Relaxed structures from a DFT study of these cases:
- an O vacancy near the interface of amorphous HfO2 on amorphous InGaZnO4
- an O vacancy with added H near the interface of amorphous HfO2 on amorphous InGaZnO4

They can include metastable forms and reference structures, such as a clean host or a free molecule. Learned potentials proposed many of the starting structures, and made any amorphous part.

A periodic cell (Ga20HHf40In20O159Zn20, charge +1), relaxed in r2SCAN:
260
Lattice="11 0 0 0 11 0 0 0 26.3517" pbc="T T T"
O 7.856 1.046 0.058
O 6.042 8.421 0.091
In 1.718 9.336 0.224
O 4.384 5.719 0.427
O 5.165 0.104 0.456
Ga 0.874 4.353 0.726
O 3.428 8.281 0.658
In 9.499 2.19 0.881
O 10.382 5.612 0.898
Zn 5.199 2.036 0.988
O 0.218 7.979 1.114
O 7.627 9.785 1.53
Zn 6.988 7.532 1.567
O 7.189 5.452 1.673
In 4.815 9.585 1.808
In 9.693 9.578 1.842
O 0.724 10.325 1.832
In 1.859 1.072 1.907
Zn 7.242 0.602 2.047
O 0.768 2.89 2.023
O 1.857 5.396 1.973
O 3.643 2.176 2.206
Ga 8.996 5.522 2.244
In 3.636 6.623 2.19
O 6.609 2.438 2.329
O 8.79 7.47 2.292
Ga 0.655 6.782 2.467
O 9.227 0.901 2.667
O 9.22 3.676 2.668
O 5.364 7.763 2.748
Zn 6.168 4.226 2.815
O 3.168 10.475 2.809
Zn 2.909 3.797 2.891
O 1.98 7.845 3.139
O 4.513 4.882 3.443
O 5.821 10.876 3.382
O 10.467 5.954 3.646
Ga 1.581 9.635 3.555
Zn 4.196 0.945 3.716
Zn 8.101 2.443 3.809
In 0.08 3.855 3.842
O 10.347 9.301 3.903
O 1.17 0.662 4.103
O 7.695 5.959 4.512
In 9.13 7.614 4.486
In 10.16 0.366 4.618
O 1.986 4.066 4.602
In 5.828 7.145 4.687
Ga 6.807 10.368 4.821
O 3.723 6.836 4.904
O 7.279 8.643 4.952
O 6.777 3.231 5.054
O 8.146 0.667 5.224
O 10.189 2.768 5.343
O 3.704 1.723 5.406
O 2.104 9.486 5.391
In 3.69 4.821 5.51
Ga 7.309 4.77 5.871
Zn 5.41 2.14 6.044
Ga 2.992 8.032 6.037
In 1.984 0.589 6.096
O 5.938 0.066 6.308
O 5.69 5.602 6.301
O 9.783 7.558 6.48
O 10.91 10.664 6.5
O 4.711 8.477 6.733
Zn 0.325 8.752 6.799
Ga 7.7 0.926 7.077
Ga 10.582 3.021 7.111
O 1.763 7.408 7.248
O 8.375 4.891 7.409
O 3.281 4.633 7.533
Ga 4.816 10.155 7.466
O 0.928 1.778 7.61
O 6.428 2.201 7.699
Zn 5.527 6.976 7.665
O 3.084 10.717 7.75
O 9.129 2.09 7.83
Ga 8.954 6.645 7.799
Zn 1.682 5.662 7.989
O 8.435 10.501 7.988
O 0.233 4.336 8.287
In 10.353 0.294 8.481
O 7.335 7.351 8.467
In 7.738 3.392 8.935
O 0.574 9.441 8.856
O 5.691 10.443 9.028
Zn 1.902 2.396 9.082
Ga 4.135 4.536 9.219
O 10.252 6.649 9.174
O 4.669 6.516 9.296
In 7.544 9.247 9.307
Ga 2.332 9.987 9.298
Zn 5.41 1.462 9.387
O 3.799 2.671 9.439
O 5.976 4.335 9.882
Ga 10.501 4.956 9.928
O 2.517 5.465 10.097
Ga 10.917 8.173 10.076
O 3.681 8.968 10.058
O 7.102 1.939 10.329
O 1.954 0.407 10.352
O 9.864 0.748 10.466
O 9.065 3.958 10.467
In 6.373 6.29 10.547
Ga 3.257 7.192 10.573
O 9.281 8.794 10.594
O 1.312 2.837 10.881
H 7.96 6.445 11.114
O 1.451 7.92 11.091
Ga 4.957 10.023 11.089
O 6.795 9.574 11.214
O 4.957 0.85 11.294
In 8.024 0.457 11.437
In 3.186 1.817 11.497
Zn 0.433 0.418 11.568
Ga 1.818 4.435 11.664
O 0.099 5.163 11.656
Zn 6.522 3.073 11.809
O 4.651 6.76 11.889
O 3.591 3.9 12.077
In 9.774 3.161 12.332
In 8.919 8.589 12.657
O 0.058 9.8 12.659
O 4.402 9.46 12.768
O 7.877 2.078 12.934
Ga 4.497 5.221 12.888
Ga 1.104 8.273 12.979
O 6.228 4.503 13.072
O 10.821 1.569 13.156
O 2.65 0.952 13.32
O 8.292 10.519 13.288
O 2.095 6.629 13.423
O 10.483 7.343 13.362
O 7.364 7.456 13.356
Zn 5.658 8.22 13.407
O 1.291 3.907 13.534
Zn 7.843 5.684 13.729
O 9.461 4.557 13.892
Hf 0.302 5.634 14.119
Zn 3.387 10.305 14.132
Zn 10.287 10.828 14.088
Hf 1.48 2.114 14.432
O 4.295 5.47 14.709
O 1.933 8.836 14.672
Hf 7.523 0.955 14.761
O 5.723 2.25 15.115
Hf 3.055 7.114 15.249
O 4.832 8.139 15.225
Hf 5.703 4.215 15.425
O 0.739 0.325 15.534
O 7.39 5.186 15.606
O 9.043 10.915 15.637
O 6.126 10.827 15.749
O 8.543 2.389 15.767
O 2.944 2.6 15.814
O 1.701 5.632 15.825
O 0.18 2.848 15.88
O 10.255 6 15.863
O 3.429 10.664 16.047
Hf 9.225 4.284 16.202
Hf 4.548 1.246 16.529
Hf 10.144 1.224 16.705
Hf 1.359 9.722 16.699
Hf 5.835 9.036 16.756
O 7.556 8.144 16.851
O 2.45 7.859 17.094
O 10.842 8.27 17.098
O 5.428 4.303 17.346
Hf 1.799 3.371 17.423
Hf 0.624 6.415 17.434
O 10.891 4.331 17.649
O 8.317 4.652 17.938
O 5.108 7.399 17.886
O 10.51 10.6 17.902
O 5.851 1.474 18.041
Hf 9.066 8.816 18.101
Hf 6.739 6.11 18.199
O 3.469 2.308 18.262
O 2.287 10.261 18.326
O 9.325 2.009 18.367
O 1.022 1.899 18.46
O 2.121 5.164 18.533
O 5.119 9.913 18.526
O 7.973 10.429 18.615
Hf 3.559 8.503 19.011
Hf 5.212 3.216 19.164
O 8.12 7.231 19.154
Hf 9.823 3.831 19.326
O 10.593 6.124 19.297
Hf 9.635 0.445 19.694
Hf 2.543 0.846 19.659
O 5.838 5.301 19.721
O 1.665 7.779 19.652
Hf 6.301 0.248 19.764
O 9.977 8.887 19.98
O 6.838 2.518 20.166
O 4.545 1.278 20.358
Hf 1.394 5.776 20.363
O 8.611 4.83 20.53
O 0.506 0.19 20.599
O 4.259 7.595 20.65
O 2.985 9.934 20.597
O 0.452 4.024 20.681
O 9.672 2.25 20.809
O 4.153 3.838 20.787
Hf 9.264 6.752 20.884
O 8.083 0.206 20.971
Hf 0.794 9.128 21.021
O 2.258 2.009 21.346
O 5.969 9.921 21.44
Hf 4.666 5.722 21.609
Hf 7.546 3.546 21.741
O 0.169 7.029 21.733
O 7.884 7.833 21.846
Hf 0.381 2.253 21.888
O 2.544 5.938 21.984
Hf 4.114 2.338 22.313
O 6.511 5.199 22.29
Hf 4.168 9.229 22.252
Hf 7.882 9.781 22.407
O 2.07 8.693 22.587
O 10.058 9.566 22.555
O 4.013 0.23 22.826
O 6.149 2.426 22.863
O 8.967 5.653 22.86
O 5.077 7.391 23.085
O 4.143 4.293 23.21
O 8.684 2.916 23.293
O 0.603 0.824 23.448
O 0.396 3.415 23.522
Hf 7.258 6.718 23.55
Hf 1.522 6.969 23.451
O 8.501 0.111 24.022
O 7.256 8.751 24.117
O 3.243 2.123 24.278
Hf 9.679 4.435 24.363
Hf 10.389 10.425 24.366
O 3.944 9.272 24.497
O 6.106 0.302 24.55
Hf 7.276 2.005 24.589
O 0.093 6.029 24.606
O 2.946 6.342 24.696
Hf 4.107 0.248 24.857
O 5.892 5.845 24.874
O 0.602 8.636 24.874
Hf 1.19 2.07 25.008
Hf 3.993 4.356 25.178
O 8.488 6.326 25.267
Hf 4.578 7.425 25.303
O 5.559 3.059 25.711
O 8.243 3.59 25.659
Hf 7.263 10.028 25.779
O 10.768 0.821 25.915
O 10.747 3.355 25.935
Hf 10.151 7.28 25.872
O 9.294 9.252 25.903
O 2.261 3.684 26.021
O 2.362 0.403 26.103
Zn 6.873 4.86 26.223

A periodic cell (Ga20HHf40In20O159Zn20, charge +3), relaxed in r2SCAN:
260
Lattice="11 0 0 0 11 0 0 0 26.3517" pbc="T T T"
O 7.895 1.065 0.029
O 6.07 8.454 0.031
In 1.716 9.383 0.229
O 5.212 0.123 0.428
O 4.409 5.723 0.397
O 3.436 8.317 0.617
Ga 0.868 4.393 0.703
O 10.373 5.621 0.842
Zn 5.194 2.039 0.945
In 9.539 2.179 0.858
O 0.215 7.992 1.133
Zn 6.985 7.516 1.485
O 7.65 9.791 1.502
O 7.201 5.46 1.567
In 4.877 9.593 1.77
In 1.881 1.104 1.876
In 9.706 9.549 1.863
O 0.741 10.338 1.864
Zn 7.25 0.595 2.042
O 0.779 2.909 2
O 1.842 5.442 1.968
In 3.613 6.665 2.095
O 3.658 2.235 2.197
Ga 8.999 5.516 2.176
O 6.564 2.425 2.347
O 8.755 7.44 2.277
Ga 0.661 6.839 2.524
O 9.221 3.685 2.612
Zn 6.098 4.243 2.559
O 9.217 0.946 2.684
O 5.356 7.74 2.68
O 3.24 10.557 2.689
Zn 2.909 3.863 2.847
O 2.017 7.887 3.161
O 4.564 4.934 3.412
O 5.842 10.849 3.386
O 10.464 5.953 3.637
Ga 1.787 9.702 3.551
Zn 4.255 1.002 3.688
Zn 8.102 2.442 3.725
In 0.06 3.849 3.801
O 10.213 9.24 3.932
O 1.223 0.577 4.125
O 7.68 5.777 4.446
In 5.778 6.871 4.537
In 9.022 7.543 4.469
In 10.177 0.309 4.583
O 1.969 4.06 4.57
Ga 6.746 10.187 4.818
O 3.728 6.763 4.977
O 7.117 8.436 4.973
O 8.153 0.379 5.234
O 6.974 2.926 5.226
O 10.256 2.647 5.274
O 2.563 9.591 5.305
O 3.738 1.778 5.415
In 3.665 4.712 5.514
Ga 7.307 4.6 5.81
In 2.079 0.51 6.117
Zn 5.459 1.984 6.093
Ga 3.029 8.007 6.066
O 5.649 5.344 6.223
O 5.871 10.861 6.343
O 9.607 7.461 6.496
O 10.988 10.566 6.455
Zn 0.114 8.679 6.743
Ga 7.699 0.757 7.003
Ga 10.647 2.887 7.034
O 1.551 7.428 6.977
O 4.576 8.188 7.168
O 8.289 4.809 7.405
O 3.076 4.781 7.532
O 0.961 1.671 7.626
Zn 1.37 5.685 7.564
Ga 4.798 9.962 7.565
O 9.163 1.942 7.709
Zn 5.5 6.573 7.731
O 6.463 1.991 7.791
Ga 8.838 6.55 7.843
O 3.091 10.62 7.883
O 8.432 10.363 7.966
O 0.146 4.319 8.118
In 10.338 0.179 8.412
O 7.259 7.22 8.601
In 7.883 3.267 8.805
O 0.499 9.359 8.861
O 5.686 10.353 9.127
Zn 1.915 2.082 9.176
Ga 3.731 4.517 9.248
O 10.208 6.56 9.164
O 5.371 5.343 9.277
In 7.478 9.192 9.3
Zn 5.373 1.42 9.416
Ga 2.271 9.815 9.375
O 3.778 2.654 9.479
Ga 10.561 4.859 9.857
Ga 10.745 8.125 10.045
O 3.519 8.685 10.188
O 9.312 3.615 10.29
O 2.452 5.537 10.27
O 1.956 0.303 10.412
O 9.718 0.643 10.376
O 6.811 2.471 10.414
O 9.109 8.695 10.568
In 6.246 6.62 10.664
O 1.308 2.735 10.902
O 6.41 8.657 11.049
Ga 4.862 9.755 11.087
Ga 2.849 7.165 11.246
O 1.166 8.07 11.193
O 4.999 0.609 11.25
In 7.904 0.901 11.336
Zn 0.34 0.589 11.489
In 3.297 1.736 11.573
O 0.05 5.111 11.647
O 7.723 5.487 11.557
Ga 1.775 4.325 11.722
Zn 6.869 3.661 11.949
O 4.547 6.628 11.94
O 3.552 3.813 12.085
In 9.818 3.351 12.393
H 7.767 5.906 12.441
In 8.794 8.819 12.607
O 10.769 9.91 12.618
O 4.344 9.361 12.839
O 7.957 2.289 12.921
O 7.656 10.63 12.94
Ga 4.359 5.141 13.008
Ga 0.887 8.441 13.044
O 10.808 1.652 13.111
O 2.143 6.757 13.178
O 2.611 0.999 13.378
O 5.987 4.418 13.385
O 10.357 7.447 13.447
O 1.302 3.975 13.598
O 7.473 7.585 13.565
Zn 5.767 8.384 13.627
O 9.604 4.525 14.078
Hf 0.227 5.737 14.112
Zn 3.404 10.364 14.135
Zn 10.257 10.989 14.055
Hf 1.411 2.163 14.487
Hf 7.27 1.052 14.625
O 1.864 8.913 14.595
O 4.162 5.519 14.832
O 5.583 2.302 15.174
Zn 8.336 6.98 15.174
Hf 3.099 7.268 15.181
O 8.822 10.95 15.33
Hf 5.711 4.313 15.437
O 4.87 8.239 15.368
O 0.553 0.325 15.549
O 8.322 2.421 15.745
O 1.554 5.933 15.683
O 5.984 10.861 15.702
O 7.358 5.337 15.806
O 2.805 2.622 15.897
O 0.027 2.764 15.935
O 10.06 6.163 15.894
O 3.239 10.758 16.02
Hf 9.225 4.257 16.2
Hf 9.855 1.195 16.589
Hf 4.474 1.256 16.585
O 7.738 8.086 16.647
Hf 1.399 9.785 16.652
Hf 6.024 9.17 16.948
O 2.52 7.942 17.053
O 10.861 8.362 17.113
O 5.387 4.333 17.409
Hf 0.646 6.516 17.447
Hf 1.739 3.334 17.541
O 10.922 4.439 17.544
O 10.155 10.667 17.893
O 5.864 1.529 18.022
O 8.364 4.628 17.984
O 5.287 7.527 17.98
Hf 6.755 6.022 18.195
Hf 9.044 8.794 18.151
O 9.325 2.114 18.3
O 3.431 2.262 18.294
O 7.44 10.06 18.307
O 4.85 10.108 18.427
O 2.068 10.353 18.361
O 2.138 5.183 18.476
O 0.934 2.019 18.752
Hf 3.576 8.535 18.998
O 8.14 7.196 19.113
Hf 5.21 3.229 19.182
Hf 9.888 3.917 19.297
O 10.627 6.123 19.287
O 1.675 7.783 19.571
Hf 6.296 0.287 19.693
Hf 9.857 0.635 19.686
Hf 2.574 0.849 19.734
O 5.893 5.257 19.762
O 10.013 8.836 19.96
O 6.847 2.498 20.171
O 4.564 1.307 20.375
Hf 1.466 5.815 20.356
O 8.667 4.858 20.535
O 8.203 0.085 20.644
O 4.28 7.607 20.618
O 3.015 9.928 20.569
O 0.571 0.194 20.657
O 0.504 4.11 20.712
O 9.716 2.345 20.802
O 4.127 3.873 20.781
Hf 9.305 6.78 20.88
Hf 0.818 9.122 21.01
O 2.288 2.035 21.402
O 6.016 10.002 21.399
Hf 4.706 5.745 21.611
Hf 7.568 3.587 21.704
O 0.231 7.06 21.705
O 7.896 7.88 21.782
Hf 0.427 2.374 21.921
O 2.59 5.98 21.984
Hf 4.205 9.263 22.24
Hf 4.153 2.377 22.321
O 6.559 5.239 22.293
Hf 7.936 9.82 22.312
O 10.105 9.588 22.515
O 2.11 8.725 22.567
O 4.038 0.259 22.812
O 9.028 5.754 22.845
O 6.196 2.458 22.851
O 5.11 7.443 23.054
O 8.744 2.984 23.237
O 4.19 4.325 23.199
O 0.608 0.897 23.446
Hf 1.555 7.004 23.447
O 0.468 3.506 23.54
Hf 7.301 6.78 23.524
O 8.546 0.192 23.922
O 7.325 8.825 24.042
O 3.289 2.164 24.288
Hf 9.714 4.489 24.348
Hf 10.411 10.465 24.335
O 6.143 0.341 24.527
Hf 7.342 2.024 24.541
O 3.981 9.302 24.464
O 0.129 6.073 24.602
O 2.973 6.36 24.68
Hf 4.146 0.273 24.842
O 5.923 5.91 24.835
O 0.635 8.676 24.866
Hf 1.228 2.091 25.018
Hf 4.004 4.37 25.167
O 8.513 6.374 25.242
Hf 4.596 7.455 25.259
O 8.279 3.611 25.607
O 5.589 3.104 25.708
Hf 7.296 10.059 25.743
O 10.814 0.819 25.917
O 10.763 3.359 25.913
Hf 10.175 7.32 25.855
O 9.318 9.293 25.864
O 2.276 3.719 26.028
O 2.397 0.439 26.092
Zn 6.895 4.863 26.12

A periodic cell (Ga20HHf40In20O159Zn20, charge +3), relaxed in r2SCAN:
260
Lattice="11 0 0 0 11 0 0 0 26.3517" pbc="T T T"
O 7.867 1.069 0.056
O 6.052 8.447 0.067
In 1.704 9.351 0.262
O 5.188 0.111 0.446
O 4.402 5.721 0.421
Ga 0.841 4.394 0.699
O 3.431 8.305 0.651
In 9.519 2.183 0.88
O 10.333 5.611 0.861
Zn 5.18 2.034 0.952
O 0.195 7.977 1.15
Zn 6.975 7.536 1.53
O 7.632 9.798 1.524
O 7.192 5.475 1.599
In 4.846 9.603 1.812
In 1.853 1.106 1.874
O 1.825 5.455 1.941
In 9.683 9.539 1.886
O 0.709 10.338 1.87
O 0.734 2.908 1.989
Zn 7.23 0.602 2.067
In 3.612 6.655 2.145
O 3.629 2.229 2.178
Ga 8.984 5.531 2.226
O 8.745 7.461 2.32
O 6.537 2.431 2.353
Ga 0.653 6.829 2.541
O 9.187 3.691 2.645
Zn 6.082 4.251 2.579
O 9.184 0.956 2.707
O 5.35 7.756 2.715
O 3.201 10.564 2.721
Zn 2.867 3.855 2.811
O 1.989 7.899 3.178
O 4.517 4.904 3.388
O 5.824 10.869 3.424
Ga 1.699 9.722 3.546
Zn 4.237 1.029 3.693
O 10.447 5.955 3.655
Zn 8.057 2.458 3.758
In 0.026 3.829 3.817
O 10.235 9.274 3.959
O 1.172 0.652 4.109
O 1.934 4.094 4.524
O 7.668 5.845 4.502
In 9.035 7.576 4.513
In 10.143 0.354 4.609
In 5.793 6.97 4.597
O 3.715 6.773 4.912
Ga 6.755 10.281 4.88
O 7.149 8.528 5.002
O 6.904 3.005 5.212
O 8.145 0.485 5.303
O 10.222 2.669 5.323
O 2.422 9.635 5.3
O 3.715 1.839 5.402
In 3.659 4.712 5.457
Ga 7.282 4.646 5.858
Ga 2.989 8.046 5.954
In 2.034 0.601 6.09
Zn 5.414 2.073 6.148
O 5.614 5.403 6.231
O 5.869 10.997 6.377
O 9.642 7.483 6.533
O 10.957 10.612 6.479
Zn 0.135 8.723 6.754
O 4.6 8.335 6.925
O 1.575 7.455 6.96
Ga 7.687 0.919 7.083
Ga 10.588 2.936 7.09
O 2.916 4.647 7.412
O 8.279 4.847 7.429
Zn 1.292 5.698 7.434
Ga 4.778 10.046 7.522
Zn 5.47 6.766 7.62
O 0.933 1.72 7.656
O 9.123 2.036 7.822
O 6.434 2.155 7.831
O 3.073 10.704 7.825
Ga 8.842 6.569 7.871
O 0.1 4.386 8.121
O 8.372 10.481 8.052
In 10.323 0.231 8.418
O 7.239 7.304 8.533
O 0.479 9.348 8.87
In 7.87 3.454 9.026
Ga 3.618 4.554 9.109
O 5.647 10.308 9.126
Zn 1.952 2.1 9.181
O 4.886 5.839 9.173
O 10.179 6.56 9.229
In 7.478 9.218 9.346
Ga 2.244 9.867 9.277
Zn 5.422 1.449 9.427
O 3.817 2.734 9.468
Ga 10.593 4.859 9.908
O 3.505 8.687 9.987
Ga 10.768 8.121 10.084
O 2.373 5.505 10.26
O 2.01 0.318 10.371
O 9.866 0.495 10.426
O 9.565 3.416 10.351
O 6.919 2.246 10.464
In 6.24 6.565 10.529
O 7.403 4.942 10.588
O 9.095 8.629 10.625
O 1.417 2.74 10.959
Ga 2.912 7.179 10.971
Ga 4.801 9.786 10.963
O 6.343 8.598 11.084
O 4.952 0.615 11.201
O 1.213 7.985 11.23
In 8.107 0.854 11.382
Zn 0.464 0.577 11.524
In 3.333 1.784 11.577
O 0.063 5.148 11.711
Ga 1.799 4.357 11.771
Zn 6.888 3.614 11.934
O 4.508 6.71 11.953
O 3.596 3.854 12.161
In 9.883 3.353 12.458
O 10.888 9.87 12.637
In 8.883 8.8 12.66
O 4.149 9.381 12.675
O 7.991 2.273 12.96
Ga 4.446 5.187 12.996
O 7.766 10.556 12.972
O 10.862 1.631 13.125
Ga 0.96 8.383 13.095
O 6.2 4.713 13.317
H 7.342 6.513 13.31
Zn 5.531 8.231 13.292
O 2.67 1.017 13.386
O 2.039 6.736 13.392
O 1.293 3.986 13.627
O 7.4 7.454 13.581
O 10.321 7.478 13.557
O 9.596 4.546 14.123
Zn 3.396 10.34 14.136
Zn 10.388 10.955 14.075
Hf 0.253 5.733 14.192
Hf 1.476 2.167 14.493
Hf 7.375 1.066 14.648
O 1.869 8.916 14.699
O 4.214 5.508 14.826
O 5.676 2.373 15.085
Hf 3.048 7.201 15.245
O 4.839 8.245 15.162
O 8.953 10.978 15.339
Hf 5.797 4.364 15.422
Zn 8.446 7.074 15.357
O 0.693 0.369 15.539
O 6.057 10.905 15.688
O 8.382 2.428 15.785
O 1.582 5.82 15.814
O 2.872 2.661 15.876
O 0.08 2.796 15.941
O 7.398 5.452 15.882
O 10.095 6.173 15.973
O 3.383 10.75 16.038
Hf 9.272 4.243 16.243
Hf 4.532 1.33 16.517
O 7.776 8.445 16.526
Hf 9.979 1.191 16.616
Hf 5.887 9.081 16.716
Hf 1.39 9.811 16.716
O 2.549 7.941 17.103
O 10.9 8.343 17.128
O 5.439 4.246 17.367
Hf 1.789 3.389 17.526
Hf 0.673 6.512 17.548
O 10.933 4.426 17.6
O 5.343 7.367 17.744
O 10.502 10.661 17.846
O 5.828 1.45 18.031
O 8.367 4.544 18.001
Hf 9.117 8.856 18.14
Hf 6.759 5.946 18.217
O 9.364 2.048 18.314
O 3.458 2.288 18.273
O 2.287 10.344 18.346
O 2.152 5.196 18.549
O 5.154 9.876 18.485
O 7.992 10.463 18.567
O 1.013 2.069 18.724
O 8.154 7.23 18.992
Hf 3.578 8.544 19.027
Hf 5.197 3.18 19.189
Hf 9.895 3.854 19.329
O 10.612 6.114 19.324
O 1.643 7.782 19.586
Hf 9.677 0.513 19.675
Hf 2.558 0.881 19.713
Hf 6.328 0.258 19.763
O 5.861 5.204 19.761
O 9.992 8.889 19.98
O 6.842 2.464 20.154
O 4.552 1.278 20.368
Hf 1.439 5.798 20.421
O 8.639 4.833 20.525
O 0.51 0.176 20.605
O 4.272 7.539 20.577
O 3.021 9.91 20.582
O 9.693 2.282 20.78
O 4.115 3.831 20.8
O 0.479 4.08 20.751
O 8.129 0.204 20.936
Hf 9.283 6.752 20.885
Hf 0.795 9.136 21.041
O 2.266 1.994 21.42
O 5.987 9.94 21.416
Hf 4.683 5.705 21.629
Hf 7.552 3.539 21.706
O 0.196 7.05 21.727
O 7.878 7.852 21.78
Hf 0.388 2.285 21.911
O 2.573 5.975 22.027
Hf 4.127 2.35 22.344
O 6.54 5.199 22.293
Hf 4.191 9.247 22.262
Hf 7.914 9.79 22.385
O 2.087 8.719 22.583
O 10.085 9.556 22.558
O 4.03 0.233 22.83
O 6.17 2.433 22.849
O 9.011 5.725 22.835
O 5.087 7.408 23.049
O 8.715 2.942 23.245
O 4.164 4.302 23.221
O 0.593 0.846 23.456
O 0.428 3.443 23.529
Hf 7.275 6.745 23.522
Hf 1.535 7.007 23.49
O 8.524 0.134 24.006
O 7.279 8.774 24.085
O 3.262 2.131 24.3
Hf 9.697 4.456 24.339
Hf 10.399 10.435 24.378
O 6.121 0.321 24.544
O 3.967 9.277 24.479
Hf 7.304 2.014 24.567
O 0.109 6.042 24.614
O 2.956 6.361 24.711
O 5.9 5.887 24.846
Hf 4.121 0.249 24.866
O 0.623 8.643 24.893
Hf 1.202 2.081 25.015
Hf 3.996 4.367 25.193
O 8.491 6.346 25.236
Hf 4.593 7.444 25.292
O 8.256 3.604 25.607
O 5.572 3.082 25.703
Hf 7.281 10.05 25.771
O 10.79 0.819 25.931
O 10.74 3.357 25.912
Hf 10.15 7.287 25.876
O 9.3 9.259 25.899
O 2.255 3.708 26.027
O 2.369 0.404 26.102
Zn 6.914 4.891 26.143
